Relaxed point defects in In3GaAs4 (I-42m)

Each is one defect in a periodic cell, named by the atoms that it adds and removes. Nearby atoms may have rearranged, and its site needn't be the most stable one. Unless it was free, the lattice is the bulk crystal's, which may come from another functional.

One As vacancy (As23Ga6In18, charge -3), relaxed in r2SCAN:
47
Lattice="3 -9.0001 -5.9872 3 9.0001 -5.9872 9.0001 -3 5.9872" pbc="T T T"
In 5.992 -2.885 -8.972
In 6.323 2.365 -8.765
As 10.439 -1.281 -7.546
As 4.755 4.389 -7.456
As 7.411 -4.514 -7.431
As 4.641 -1.334 -7.324
In 8.731 2.501 -6.3
Ga 6.182 0.537 -6.193
Ga 6.008 -5.934 -5.96
In 3.065 -3.026 -5.964
In 8.973 -2.884 -6.007
Ga 11.956 -0.031 -5.996
In 3.016 3.032 -5.957
Ga 6.006 5.943 -5.947
As 7.497 4.458 -4.651
As 7.479 -7.386 -4.598
As 10.561 -4.516 -4.591
As 13.428 -1.432 -4.562
As 7.357 -1.303 -4.631
As 10.576 1.415 -4.566
As 4.515 1.442 -4.486
As 4.649 7.495 -4.516
As 4.523 -4.677 -4.433
In 8.992 -5.928 -2.996
In 6.056 -3.005 -3.042
In 12.04 -3.025 -2.977
In 9.027 -0.049 -3.02
In 12.081 2.865 -2.984
In 5.979 3.05 -3.006
In 8.911 5.992 -3.04
In 5.729 -8.481 -2.897
In 2.977 0.002 -2.938
As 7.583 1.572 -1.467
As 10.432 4.394 -1.491
As 10.412 -7.552 -1.428
As 7.506 -4.486 -1.38
As 4.433 -1.614 -1.436
As 10.439 -1.592 -1.406
As 1.55 1.591 -1.396
Ga 8.984 -3.053 -0.01
In 6.007 -0.012 -0.025
Ga 8.978 3.019 -0.018
In 11.967 5.948 0.017
As 7.581 -1.586 1.443
As 10.418 1.632 1.446
As 10.436 -4.46 1.458
In 8.996 0.019 3.008

One As vacancy (As23Ga6In18, charge +1), relaxed in r2SCAN:
47
Lattice="3 -9.0001 -5.9872 3 9.0001 -5.9872 9.0001 -3 5.9872" pbc="T T T"
In 5.998 0.016 -11.956
In 6.043 -2.989 -9.018
As 7.449 -4.569 -7.472
As 4.523 -1.487 -7.459
As 4.666 4.516 -7.463
As 10.526 -1.347 -7.448
Ga 6.039 -5.968 -6.018
In 9.012 -2.998 -6.042
Ga 5.669 -0.309 -5.698
As 7.442 -7.376 -4.572
As 4.612 -4.588 -4.565
As 10.608 -4.534 -4.586
As 10.51 1.409 -4.635
As 7.409 4.516 -4.636
As 7.462 -1.424 -4.548
As 13.524 -1.374 -4.455
As 4.529 1.454 -4.529
As 4.619 7.518 -4.488
In 9.034 -5.955 -3.033
In 5.998 -2.999 -3.001
In 12.005 -2.953 -3.011
In 2.953 -0.006 -2.958
In 8.997 0.042 -2.969
In 6.042 2.987 -2.99
In 5.902 -8.711 -2.891
In 3.348 -6.153 -2.83
As 10.405 -7.589 -1.474
As 7.583 -4.42 -1.471
As 10.44 4.436 -1.46
As 4.421 -1.572 -1.443
As 10.403 -1.584 -1.447
As 1.571 1.601 -1.428
As 7.574 1.582 -1.4
In 5.905 -6.084 -0.244
In 11.989 0.02 -0.057
Ga 9.028 -9.01 0.015
In 11.942 -6.07 0.022
Ga 2.989 -2.978 0.007
Ga 8.985 -3.002 0.013
In 5.986 -0.017 0.011
Ga 9.027 3.028 -0.007
As 10.421 -4.432 1.426
As 7.577 -1.569 1.434
As 10.445 1.593 1.412
In 8.992 -6.04 2.937
In 5.969 -3.009 2.936
In 9.023 0.012 2.978

One As vacancy (As23Ga6In18, charge -1), relaxed in r2SCAN:
47
Lattice="3 -9.0001 -5.9872 3 9.0001 -5.9872 9.0001 -3 5.9872" pbc="T T T"
In 6.054 -0.015 -11.898
In 6.008 -2.93 -8.997
In 6.113 2.431 -8.375
As 7.392 -4.569 -7.453
As 4.465 -1.524 -7.394
As 10.591 -1.427 -7.444
As 4.666 4.558 -7.377
Ga 5.813 0.266 -6.323
In 8.926 -2.936 -6.035
Ga 5.981 -5.97 -5.937
In 2.99 -3.161 -5.862
Ga 12.033 -0.074 -5.918
Ga 6.038 6.034 -5.903
As 7.308 -1.238 -4.77
As 7.505 4.417 -4.713
As 7.477 -7.389 -4.569
As 10.542 -4.531 -4.634
As 10.562 1.423 -4.619
As 4.489 1.456 -4.575
As 13.517 -1.443 -4.431
As 4.715 7.59 -4.351
As 4.49 -4.798 -4.332
In 5.979 -2.945 -3.147
In 8.949 0.002 -3.082
In 9.044 -5.944 -3.015
In 11.98 -3.048 -3.019
In 2.975 -0.001 -2.976
In 12.029 2.946 -3.013
In 5.985 3.009 -3.045
In 6.061 -8.571 -2.659
As 7.609 -4.316 -1.537
As 4.435 -1.577 -1.454
As 10.427 -1.536 -1.498
As 7.564 1.584 -1.469
As 10.39 -7.6 -1.417
As 1.573 1.586 -1.417
As 10.479 4.426 -1.428
In 6.043 -6.239 -0.466
Ga 9.038 -2.979 -0.041
In 6.01 -0.012 -0.019
In 11.949 0.079 -0.002
Ga 8.984 3.029 -0.038
As 10.432 -4.442 1.423
As 7.603 -1.578 1.417
As 10.384 1.635 1.445
In 6.004 -3.078 2.901
In 8.996 0.011 3.014

One As vacancy (As23Ga6In18, charge +2, atomic moments summing to 0.4 μB), relaxed in r2SCAN:
47
Lattice="3 -9.0001 -5.9872 3 9.0001 -5.9872 9.0001 -3 5.9872" pbc="T T T"
In 6.022 -3.022 -9.004
As 7.437 -4.582 -7.458
As 4.539 -1.469 -7.473
As 10.509 -1.374 -7.428
As 4.635 4.508 -7.439
Ga 6.013 -5.99 -6.033
In 8.995 -3.026 -6.016
Ga 5.676 -0.305 -5.703
As 7.441 -7.371 -4.585
As 4.624 -4.569 -4.587
As 10.594 -4.557 -4.574
As 13.421 -1.449 -4.568
As 10.579 1.379 -4.551
As 7.377 4.579 -4.557
As 4.55 7.428 -4.581
As 7.459 -1.429 -4.546
As 4.545 1.459 -4.536
In 6.013 -8.966 -3.103
In 3.06 -6.021 -3.08
In 9.042 -5.996 -3.022
In 5.981 -2.984 -2.99
In 11.971 -2.975 -2.997
In 2.966 -0.001 -2.974
In 6.031 2.969 -2.962
In 8.975 0.03 -2.948
As 10.422 -7.591 -1.465
As 7.645 -4.367 -1.503
As 10.421 4.417 -1.475
As 4.421 -1.562 -1.442
As 10.414 -1.569 -1.439
As 1.566 1.589 -1.444
As 7.579 1.584 -1.39
Ga 9.01 -8.995 -0.031
In 11.957 -6.037 0.004
Ga 3.001 -2.987 -0.035
Ga 9.018 -2.977 0.027
In 6 -0.02 0.011
In 11.976 0.013 -0.028
Ga 9.027 3.024 0.003
In 6.246 -5.756 0.185
As 10.429 -4.43 1.43
As 7.572 -1.578 1.44
As 10.429 1.583 1.419
In 9.032 -6.021 2.989
In 5.976 -2.976 2.989
In 9.012 0.002 2.973
In 8.986 -3.001 5.944

One As vacancy (As23Ga6In18, charge -2, atomic moments summing to 0.6 μB), relaxed in r2SCAN:
47
Lattice="3 -9.0001 -5.9872 3 9.0001 -5.9872 9.0001 -3 5.9872" pbc="T T T"
In 5.981 0.014 -11.902
In 5.992 -2.933 -9.007
In 6.418 2.196 -8.203
As 7.393 -4.546 -7.45
As 10.546 -1.337 -7.457
As 4.743 4.443 -7.478
As 4.462 -1.52 -7.389
Ga 5.811 0.231 -6.238
In 8.941 -2.908 -6.05
Ga 5.991 5.97 -5.968
Ga 5.994 -5.949 -5.935
In 3.018 -3.167 -5.864
Ga 12.036 -0.048 -5.905
As 7.317 -1.248 -4.741
As 10.531 1.469 -4.657
As 7.492 -7.395 -4.584
As 10.55 -4.509 -4.628
As 7.468 4.509 -4.623
As 4.467 1.446 -4.528
As 4.649 7.496 -4.497
As 13.574 -1.369 -4.366
As 4.507 -4.798 -4.329
In 5.993 -2.958 -3.139
In 8.974 0.021 -3.09
In 9.037 -5.942 -3.009
In 12.012 -3.01 -3.028
In 12.043 2.913 -3.017
In 5.974 3.02 -3.029
In 5.886 -8.656 -2.87
In 2.956 -0.009 -2.94
As 7.612 -4.325 -1.512
As 10.438 -1.526 -1.493
As 7.571 1.588 -1.476
As 10.466 4.431 -1.455
As 10.405 -7.592 -1.423
As 4.438 -1.596 -1.449
As 1.558 1.593 -1.4
In 5.893 -6.116 -0.398
Ga 9.048 -2.98 -0.041
In 6.019 -0.014 -0.029
In 11.999 0.082 -0.028
Ga 8.983 3.042 -0.043
As 10.441 -4.449 1.428
As 7.603 -1.582 1.421
As 10.393 1.626 1.417
In 5.968 -3.007 2.954
In 9.006 0.013 3

One As vacancy (As23Ga6In18, charge -4, atomic moments summing to 0.6 μB), relaxed in r2SCAN:
47
Lattice="3 -9.0001 -5.9872 3 9.0001 -5.9872 9.0001 -3 5.9872" pbc="T T T"
In 5.983 -2.907 -8.974
In 8.623 0.415 -8.706
In 6.362 2.524 -8.658
As 10.487 -1.338 -7.507
As 4.682 4.491 -7.463
As 7.414 -4.542 -7.428
As 4.648 -1.33 -7.343
Ga 6.364 0.478 -6.31
In 8.621 2.555 -6.349
In 3.063 -3.008 -5.999
In 8.997 -2.93 -5.991
Ga 11.963 -0.051 -5.965
In 3.041 3.035 -5.964
Ga 6.011 -5.957 -5.941
In 14.966 -3.024 -5.946
Ga 5.97 5.986 -5.949
As 10.572 -4.555 -4.568
As 7.374 -1.364 -4.617
As 4.592 1.405 -4.582
As 10.53 1.448 -4.614
As 7.471 4.502 -4.646
As 7.397 -7.452 -4.528
As 4.525 -4.64 -4.469
As 13.479 -1.374 -4.513
As 4.63 7.501 -4.501
In 8.969 -5.973 -2.998
In 6.079 -3.037 -3.021
In 12.063 -3.011 -2.997
In 3.021 0.022 -2.988
In 9.029 -0.048 -3.044
In 12.02 2.908 -3.009
In 5.969 3.04 -3.037
In 8.918 5.995 -3.03
As 7.575 1.566 -1.478
As 10.421 4.416 -1.469
As 10.407 -7.573 -1.423
As 7.523 -4.509 -1.359
As 4.438 -1.61 -1.449
As 10.457 -1.574 -1.426
As 1.567 1.575 -1.41
Ga 9 -3.036 -0.035
In 5.978 0.013 -0.01
Ga 8.976 3.003 -0.022
As 10.436 -4.443 1.444
As 7.577 -1.585 1.426
As 10.414 1.605 1.443
In 8.992 0.001 3.011

One Ga vacancy (As24Ga5In18, charge -3), relaxed in r2SCAN:
47
Lattice="3 -9.0001 -5.9872 3 9.0001 -5.9872 9.0001 -3 5.9872" pbc="T T T"
In 5.99 -0.001 -11.935
In 5.903 -2.929 -8.897
In 8.934 0.101 -8.914
As 7.429 -4.55 -7.425
As 10.547 -1.425 -7.42
As 4.587 4.559 -7.423
As 4.73 -1.268 -7.258
As 7.283 1.294 -7.284
In 3.069 -2.932 -6.095
In 8.94 2.939 -6.094
Ga 5.995 -5.961 -5.985
Ga 11.986 -0.019 -5.959
In 8.939 -2.952 -5.884
In 3.062 2.953 -5.885
As 7.305 -1.293 -4.709
As 4.709 1.297 -4.715
As 7.427 -7.432 -4.572
As 10.594 -4.568 -4.563
As 4.571 -4.536 -4.557
As 10.544 1.415 -4.551
As 7.415 4.55 -4.567
As 13.421 -1.419 -4.5
As 4.58 7.418 -4.519
In 6.119 -2.939 -3.07
In 8.952 -0.131 -3.055
In 3.069 0.112 -3.066
In 5.878 2.949 -3.064
In 9.005 -5.993 -3.005
In 8.967 5.999 -2.999
In 3.114 -6.04 -2.938
In 12.069 -3.095 -2.904
As 4.429 -1.579 -1.492
As 7.58 1.573 -1.512
As 10.412 -7.58 -1.421
As 7.584 -4.425 -1.426
As 10.465 -1.566 -1.426
As 1.568 1.571 -1.425
As 10.422 4.415 -1.443
In 6.002 0.006 -0.053
Ga 3.007 -2.983 -0.009
Ga 9.041 -3.005 -0.002
Ga 8.97 2.975 -0.015
As 10.46 -4.428 1.439
As 7.574 -1.578 1.422
As 10.429 1.591 1.426
In 9.017 -6.021 2.979
In 9 0.014 2.994

One Ga vacancy (As24Ga5In18, charge -2, atomic moments summing to 0.6 μB), relaxed in r2SCAN:
47
Lattice="3 -9.0001 -5.9872 3 9.0001 -5.9872 9.0001 -3 5.9872" pbc="T T T"
In 5.999 0.002 -11.937
In 5.896 -2.917 -8.907
In 8.924 0.112 -8.914
In 6.116 2.942 -8.917
As 7.413 -4.553 -7.438
As 10.552 -1.414 -7.431
As 4.596 4.558 -7.422
As 4.728 -1.271 -7.234
As 7.278 1.277 -7.247
In 3.058 -2.94 -6.098
Ga 5.995 -5.964 -5.984
Ga 11.992 -0.019 -5.966
In 8.951 -2.956 -5.949
In 3.055 2.957 -5.929
As 7.328 -1.314 -4.665
As 4.699 1.303 -4.685
As 7.422 -7.432 -4.569
As 10.587 -4.563 -4.563
As 4.558 -4.55 -4.556
As 10.557 1.428 -4.564
As 7.423 4.551 -4.568
As 13.427 -1.418 -4.498
As 4.577 7.425 -4.51
In 6.072 -2.951 -3.059
In 8.97 -0.077 -3.052
In 3.058 0.09 -3.055
In 5.91 2.956 -3.058
In 9.003 -5.995 -3.015
In 8.975 5.994 -3.003
In 12.083 -3.102 -2.921
As 4.416 -1.584 -1.472
As 7.579 1.577 -1.488
As 10.41 -7.581 -1.425
As 7.589 -4.419 -1.437
As 10.465 -1.581 -1.441
As 1.57 1.577 -1.428
As 10.43 4.421 -1.442
In 5.941 -6.052 -0.12
Ga 3 -2.985 0.007
Ga 9.036 -3.002 -0.005
In 5.996 0 -0.042
Ga 8.982 2.984 -0.024
As 10.456 -4.432 1.434
As 7.574 -1.58 1.423
As 10.432 1.588 1.43
In 9.018 -6.017 2.978
In 8.999 0.01 2.991

One In vacancy (As24Ga6In17, charge -3), loosely relaxed in r2SCAN:
47
Lattice="3 -9.0001 -5.9872 3 9.0001 -5.9872 9.0001 -3 5.9872" pbc="T T T"
In 6.092 -2.926 -9.098
In 8.921 -0.114 -9.084
In 5.89 2.925 -9.094
As 7.412 -4.56 -7.456
As 4.575 -1.429 -7.47
As 7.405 1.408 -7.477
As 10.58 -1.399 -7.446
As 4.606 4.563 -7.442
Ga 5.95 -6.042 -6.079
In 9.022 -3.007 -6.016
Ga 5.98 -0.001 -6.009
In 8.974 2.969 -6.004
Ga 12.044 -0.034 -5.91
Ga 5.964 6.026 -5.903
As 13.584 -1.595 -4.815
As 4.415 7.573 -4.81
As 7.396 -7.418 -4.557
As 4.578 -4.591 -4.566
As 10.587 -4.583 -4.557
As 7.422 -1.429 -4.565
As 4.55 1.407 -4.538
As 10.587 1.456 -4.525
As 7.466 4.578 -4.526
In 12.083 -2.909 -3.101
In 9.004 -6.011 -3.006
In 5.981 -3.004 -2.995
In 8.999 0.008 -2.992
In 6.004 2.997 -3
In 2.915 0.088 -2.885
In 11.917 3.082 -2.864
In 9.092 5.909 -2.866
As 10.441 -1.591 -1.456
As 10.423 -7.581 -1.44
As 7.577 -4.428 -1.435
As 4.416 -1.583 -1.429
As 7.569 1.566 -1.417
As 1.4 1.408 -1.195
As 10.605 4.594 -1.164
Ga 9.057 3.039 -0.056
In 11.998 -5.989 -0.006
Ga 9.01 -2.999 0.029
In 5.992 -0.021 0.036
In 11.999 0.023 -0.006
As 10.427 -4.429 1.475
As 7.589 -1.582 1.482
As 10.409 1.565 1.456
In 9.104 -0.067 3.095

One interstitial As atom (As25Ga6In18, charge +1), relaxed in r2SCAN:
49
Lattice="3 -9.0001 -5.9872 3 9.0001 -5.9872 9.0001 -3 5.9872" pbc="T T T"
In 6.075 -3.026 -8.919
In 8.835 -0.015 -8.786
As 4.634 -1.438 -7.4
As 10.614 -1.368 -7.423
As 4.521 4.538 -7.391
As 7.491 -4.586 -7.344
As 7.334 1.478 -7.3
In 9.076 -2.976 -5.976
In 3.075 -8.932 -5.94
Ga 5.88 -5.782 -5.921
Ga 5.97 0.001 -5.907
In 3.012 2.965 -5.93
Ga 5.905 5.894 -5.902
As 10.66 -4.567 -4.585
As 10.638 1.455 -4.583
As 4.467 -4.422 -4.507
As 7.471 -1.414 -4.543
As 13.462 -1.395 -4.55
As 4.585 1.408 -4.46
As 7.44 4.562 -4.492
As 4.579 7.427 -4.504
As 6.988 -7.178 -4.285
In 9.089 -6.094 -3.113
In 9.173 -0.086 -3.064
In 2.903 -0.011 -3.058
In 2.996 -5.971 -2.967
In 6.079 -2.989 -2.979
In 12.104 -3.031 -3.007
In 6.057 2.937 -2.88
As 4.19 -1.775 -1.556
As 10.477 -7.594 -1.472
As 7.627 -4.487 -1.506
As 10.535 -1.625 -1.455
As 7.952 1.636 -1.482
As 10.544 4.61 -1.511
As 1.703 1.593 -1.339
Ga 9.053 -3.053 -0.146
Ga 9.065 -8.963 -0.004
In 6.026 -5.969 0.009
In 11.949 -5.931 -0.033
In 4.863 0.087 0.015
Ga 9.231 3.169 -0.031
As 7.229 0.673 0.65
As 10.358 -4.419 1.39
As 7.865 -1.581 1.405
As 10.516 1.617 1.45
In 6.022 -2.864 2.911
In 9.016 -5.988 3.018
In 9.193 0.004 3.085

One interstitial As atom (As25Ga6In18, charge -1), loosely relaxed in r2SCAN:
49
Lattice="3 -9.0001 -5.9872 3 9.0001 -5.9872 9.0001 -3 5.9872" pbc="T T T"
In 5.991 -2.973 -8.977
In 9.024 0.002 -8.953
In 5.969 3.02 -8.953
As 7.398 -4.536 -7.396
As 4.566 -1.403 -7.418
As 7.409 1.437 -7.414
As 4.536 4.617 -7.426
As 10.486 -1.443 -7.282
Ga 5.96 0.041 -5.976
Ga 5.966 -5.925 -5.926
In 3.074 -3.003 -5.92
In 8.92 -2.983 -5.87
Ga 11.988 0.02 -5.949
As 7.333 -7.346 -4.558
As 4.536 1.475 -4.555
As 10.568 1.47 -4.551
As 7.406 4.633 -4.603
As 4.577 -4.558 -4.492
As 10.524 -4.607 -4.506
As 7.334 -1.382 -4.499
As 13.427 -1.416 -4.548
As 4.556 7.46 -4.543
In 9.002 -6.099 -2.958
In 12.004 -3.008 -3.029
In 8.979 0.047 -3.032
In 2.877 0.094 -3.031
In 5.972 3.089 -3.023
In 8.902 6.05 -2.986
In 5.954 -2.97 -2.941
As 7.562 -4.442 -1.485
As 10.428 -1.552 -1.518
As 4.283 -1.547 -1.526
As 7.57 1.658 -1.507
As 1.586 1.668 -1.366
As 10.344 4.44 -1.396
As 10.467 -7.53 -1.307
In 5.801 0.156 -0.283
Ga 9.077 -3.075 -0.147
In 5.991 -5.972 -0.007
Ga 2.954 -2.945 0
In 11.96 0.019 -0.025
Ga 8.965 3.017 0.046
As 10.483 -4.478 1.399
As 10.406 1.59 1.433
As 8.401 -2.346 1.984
As 6.539 -0.526 2.004
In 8.963 -5.921 3.003
In 9.003 0.08 3.019
In 8.991 -2.972 5.957

One interstitial As atom (As25Ga6In18, charge -3), relaxed in r2SCAN:
49
Lattice="3 -9.0001 -5.9872 3 9.0001 -5.9872 9.0001 -3 5.9872" pbc="T T T"
In 5.744 -3.158 -9.275
As 7.253 -4.515 -7.583
As 4.719 4.545 -7.514
As 10.485 -1.35 -7.427
As 7.442 1.456 -7.369
As 4.767 -1.311 -7.325
In 3.33 2.658 -6.263
In 8.621 -2.744 -6.198
Ga 6.032 -5.993 -6.05
Ga 5.989 6.004 -5.957
In 9.035 3.001 -5.94
Ga 11.896 -0.069 -5.801
Ga 6.044 0.06 -5.829
As 10.13 -4.301 -4.906
As 7.414 -7.376 -4.555
As 4.592 -4.579 -4.647
As 4.508 7.43 -4.572
As 7.446 4.604 -4.507
As 13.352 -1.539 -4.45
As 7.402 -1.319 -4.398
As 4.668 1.424 -4.421
As 10.503 1.394 -4.399
As 12.014 -6.075 -3.244
In 3.083 -6.049 -3.09
In 11.88 -3.319 -3.094
In 5.954 -8.945 -3.035
In 9.145 -5.969 -3.029
In 5.998 -3.054 -2.992
In 2.961 -0.01 -2.999
In 11.985 2.99 -2.901
In 6.026 3.069 -2.886
In 8.992 6.039 -2.89
In 9.019 -0.019 -2.759
As 10.47 -1.797 -1.482
As 1.541 1.627 -1.494
As 7.608 -4.459 -1.423
As 4.408 -1.601 -1.434
As 10.255 -7.778 -1.307
As 7.544 1.604 -1.3
As 10.36 4.39 -1.339
In 11.996 -6.007 -0.199
In 11.96 -11.942 -0.035
In 5.95 -0.019 0.044
Ga 8.975 -3.011 0.068
Ga 8.902 3.018 0.262
As 10.71 1.196 0.848
As 10.415 -4.49 1.434
As 7.569 -1.552 1.489
In 9.141 0.182 2.815

One interstitial As atom (As25Ga6In18, charge +2, atomic moments summing to 0.5 μB), loosely relaxed in r2SCAN:
49
Lattice="3 -9.0001 -5.9872 3 9.0001 -5.9872 9.0001 -3 5.9872" pbc="T T T"
In 6.012 -3 -8.978
In 8.973 0.008 -8.96
As 7.439 -4.567 -7.411
As 4.595 -1.433 -7.415
As 10.562 -1.373 -7.391
As 7.424 1.441 -7.42
As 4.611 4.587 -7.419
In 3.052 -8.974 -5.971
Ga 6.004 -5.958 -5.962
In 3.023 -3 -5.97
In 9.005 -2.982 -5.989
Ga 6.015 0.017 -6.011
In 3.079 3.009 -5.991
Ga 5.99 6.01 -5.958
As 10.571 -4.552 -4.552
As 7.385 -1.446 -4.588
As 13.478 -1.381 -4.568
As 4.569 1.379 -4.569
As 10.649 1.48 -4.587
As 7.448 4.573 -4.575
As 7.381 -7.35 -4.473
As 4.602 -4.543 -4.537
As 4.584 7.426 -4.534
In 9.025 0.009 -3.211
In 12.148 -3.072 -3.106
In 5.885 3.072 -3.108
In 3.035 -5.968 -2.989
In 9.044 -5.983 -2.968
In 6.013 -2.979 -2.964
In 2.997 0.023 -2.973
In 12.023 3.006 -2.949
In 8.876 5.925 -2.859
As 10.506 -1.633 -1.468
As 10.442 -7.554 -1.415
As 7.578 -4.429 -1.449
As 4.39 -1.596 -1.446
As 1.621 1.591 -1.403
As 7.548 1.669 -1.435
As 10.473 4.454 -1.414
As 8.683 -0.271 -0.325
Ga 9.04 -8.99 0
In 6.016 -6.005 -0.021
Ga 9.017 -3.141 0.04
In 5.771 0.026 0.047
Ga 9.041 3.076 0.034
As 10.436 1.56 1.434
As 10.466 -4.452 1.48
As 7.538 -1.623 1.519
In 9.022 0.005 3.078

One interstitial As atom (As25Ga6In18, charge -2, atomic moments summing to 0.6 μB), loosely relaxed in r2SCAN:
49
Lattice="3 -9.0001 -5.9872 3 9.0001 -5.9872 9.0001 -3 5.9872" pbc="T T T"
In 5.828 -3.121 -9.225
As 7.281 -4.521 -7.526
As 4.671 4.533 -7.478
As 10.496 -1.377 -7.411
As 4.728 -1.34 -7.355
As 7.431 1.447 -7.377
In 3.342 2.649 -6.155
In 8.638 -2.747 -6.122
Ga 5.999 -6.001 -6.036
Ga 5.978 5.993 -5.959
Ga 6.048 0.033 -5.86
Ga 11.91 -0.028 -5.855
In 9.011 3.002 -5.943
As 10.165 -4.332 -4.85
As 7.389 -7.404 -4.565
As 4.577 -4.58 -4.624
As 4.522 7.436 -4.576
As 13.362 -1.497 -4.494
As 7.427 4.595 -4.51
As 7.387 -1.312 -4.38
As 4.706 1.375 -4.391
As 10.509 1.402 -4.434
As 12.07 -6.061 -3.403
In 3.055 -6.038 -3.064
In 9.057 -5.975 -3.051
In 11.911 -3.24 -3.107
In 5.958 -8.969 -3.01
In 5.977 -3.046 -2.981
In 2.959 -0.02 -2.987
In 11.987 2.979 -2.923
In 6.029 3.069 -2.875
In 8.98 6.029 -2.916
In 9.04 -0.009 -2.782
As 10.487 -1.751 -1.451
As 1.533 1.616 -1.492
As 10.294 -7.711 -1.37
As 7.583 -4.455 -1.425
As 4.395 -1.605 -1.422
As 10.38 4.404 -1.376
As 7.555 1.594 -1.315
In 11.998 -6.002 -0.155
In 11.965 -11.952 -0.03
Ga 8.984 -3.023 0.047
In 5.951 -0.022 0.034
Ga 8.924 3.039 0.157
As 10.694 1.214 0.936
As 10.416 -4.485 1.436
As 7.557 -1.574 1.462
In 9.088 0.128 2.828

One interstitial In atom (As24Ga6In19, charge +3), relaxed in r2SCAN:
49
Lattice="3 -9.0001 -5.9872 3 9.0001 -5.9872 9.0001 -3 5.9872" pbc="T T T"
In 8.968 0.011 -8.987
In 6.124 -2.916 -8.854
As 4.617 4.616 -7.468
As 7.458 -4.606 -7.391
As 4.56 -1.422 -7.391
As 10.55 -1.375 -7.414
As 7.414 1.428 -7.435
In 3.003 -8.977 -5.969
Ga 5.998 -5.989 -5.96
In 3.004 -3.015 -5.962
In 9.007 -2.974 -5.996
Ga 6.021 0.014 -6.012
In 3.183 3.002 -6.017
Ga 5.995 6.004 -5.977
As 4.588 -4.571 -4.56
As 7.379 -1.453 -4.592
As 13.451 -1.377 -4.568
As 10.61 1.455 -4.59
As 7.455 4.574 -4.596
As 4.574 7.425 -4.569
As 7.394 -7.387 -4.507
As 10.538 -4.552 -4.543
As 4.584 1.357 -4.54
In 8.997 0 -3.186
In 12.14 -3.07 -3.115
In 5.909 3.08 -3.119
In 3.033 -5.985 -2.999
In 9.005 -5.998 -2.979
In 5.998 -3.01 -3.004
In 2.978 -0.015 -2.977
In 8.863 5.928 -2.866
As 7.553 -4.441 -1.466
As 4.396 -1.618 -1.471
As 10.45 -1.626 -1.486
As 7.55 1.61 -1.466
As 10.398 -7.541 -1.401
As 1.623 1.554 -1.397
As 10.464 4.45 -1.443
Ga 9.004 -8.998 0.001
In 6.008 -6.026 -0.039
Ga 8.994 -3.145 0.006
In 5.801 0 0.007
In 9.004 -0.016 0.007
Ga 9.005 3.133 0.008
As 10.442 -4.448 1.454
As 7.533 -1.623 1.476
As 10.465 1.622 1.474
In 8.994 -5.999 2.988
In 9.001 -0.002 3.182

One interstitial In atom (As24Ga6In19, charge +1), relaxed in r2SCAN:
49
Lattice="3 -9.0001 -5.9872 3 9.0001 -5.9872 9.0001 -3 5.9872" pbc="T T T"
In 6.021 -0.018 -11.894
In 6.009 2.998 -8.97
In 6.015 -3.003 -8.949
As 7.43 -4.579 -7.403
As 4.587 -1.416 -7.431
As 10.599 -1.405 -7.419
As 7.424 1.42 -7.424
As 4.559 4.562 -7.437
In 3.015 -2.992 -6.014
In 9.008 -2.973 -6.012
Ga 6.007 -0.006 -5.99
In 3.013 2.972 -6.009
Ga 5.94 5.95 -5.959
Ga 6.038 -5.974 -5.947
In 8.932 2.978 -5.926
As 7.438 -7.412 -4.552
As 4.555 -4.605 -4.586
As 7.428 -1.424 -4.565
As 4.589 1.416 -4.565
As 10.583 1.43 -4.563
As 10.57 -4.536 -4.546
As 13.436 -1.415 -4.547
As 7.393 4.587 -4.522
As 4.595 7.404 -4.514
In 5.972 -3.011 -3.074
In 2.981 -0.024 -3.079
In 6.02 -8.99 -2.979
In 12.018 -2.982 -2.984
In 9.019 -0.009 -3.025
In 5.973 3.007 -2.988
In 8.824 -5.806 -2.821
As 4.272 -1.72 -1.565
As 10.419 -1.577 -1.451
As 7.604 1.587 -1.483
As 10.524 4.525 -1.528
As 10.421 -7.566 -1.436
As 7.419 -4.301 -1.307
As 1.719 1.448 -1.31
In 5.837 -0.143 -0.249
Ga 9.143 3.126 -0.105
Ga 9.018 -8.989 0.017
Ga 9.008 -2.959 0.009
As 10.41 -4.431 1.37
As 7.582 -1.533 1.41
As 10.478 1.547 1.445
In 7.482 1.487 1.507
In 9.035 -6.005 2.955
In 5.99 -2.948 2.959
In 9.178 -0.169 3.176

One interstitial In atom (As24Ga6In19, charge +2, atomic moments summing to 0.6 μB), relaxed in r2SCAN:
49
Lattice="3 -9.0001 -5.9872 3 9.0001 -5.9872 9.0001 -3 5.9872" pbc="T T T"
In 6.009 -0.016 -11.895
In 9.018 -0.013 -8.955
In 5.996 2.997 -8.967
In 6.004 -2.981 -8.946
As 7.421 -4.573 -7.418
As 4.593 -1.404 -7.42
As 10.584 -1.428 -7.406
As 7.432 1.424 -7.441
As 4.551 4.556 -7.429
Ga 6.051 -5.969 -5.951
In 3.022 -2.979 -6.015
In 8.983 -2.987 -6.004
Ga 6.021 0.012 -5.994
Ga 11.998 -0.005 -5.982
Ga 5.938 5.938 -5.95
In 8.941 2.966 -5.938
As 4.549 -4.61 -4.585
As 10.578 -4.564 -4.552
As 7.427 -1.415 -4.561
As 13.428 -1.413 -4.555
As 4.599 1.427 -4.564
As 10.585 1.428 -4.568
As 7.468 -7.423 -4.535
As 7.409 4.578 -4.53
As 4.592 7.407 -4.524
In 5.972 -3.009 -3.084
In 2.994 -0.02 -3.089
In 12.031 -2.992 -2.984
In 9.028 -0.014 -3.02
In 5.975 3.017 -2.983
In 8.826 -5.8 -2.8
As 4.271 -1.725 -1.561
As 10.421 -7.566 -1.451
As 10.426 -1.584 -1.461
As 7.597 1.58 -1.462
As 10.524 4.527 -1.543
As 7.42 -4.289 -1.304
As 1.726 1.444 -1.31
In 5.824 -0.159 -0.245
Ga 9.148 3.139 -0.126
Ga 9.021 -2.943 0.007
In 12.004 -0.037 -0.026
As 10.404 -4.428 1.378
As 7.582 -1.507 1.428
As 10.449 1.568 1.435
In 7.49 1.492 1.502
In 9.036 -6.018 2.956
In 5.972 -2.945 2.963
In 9.189 -0.16 3.197
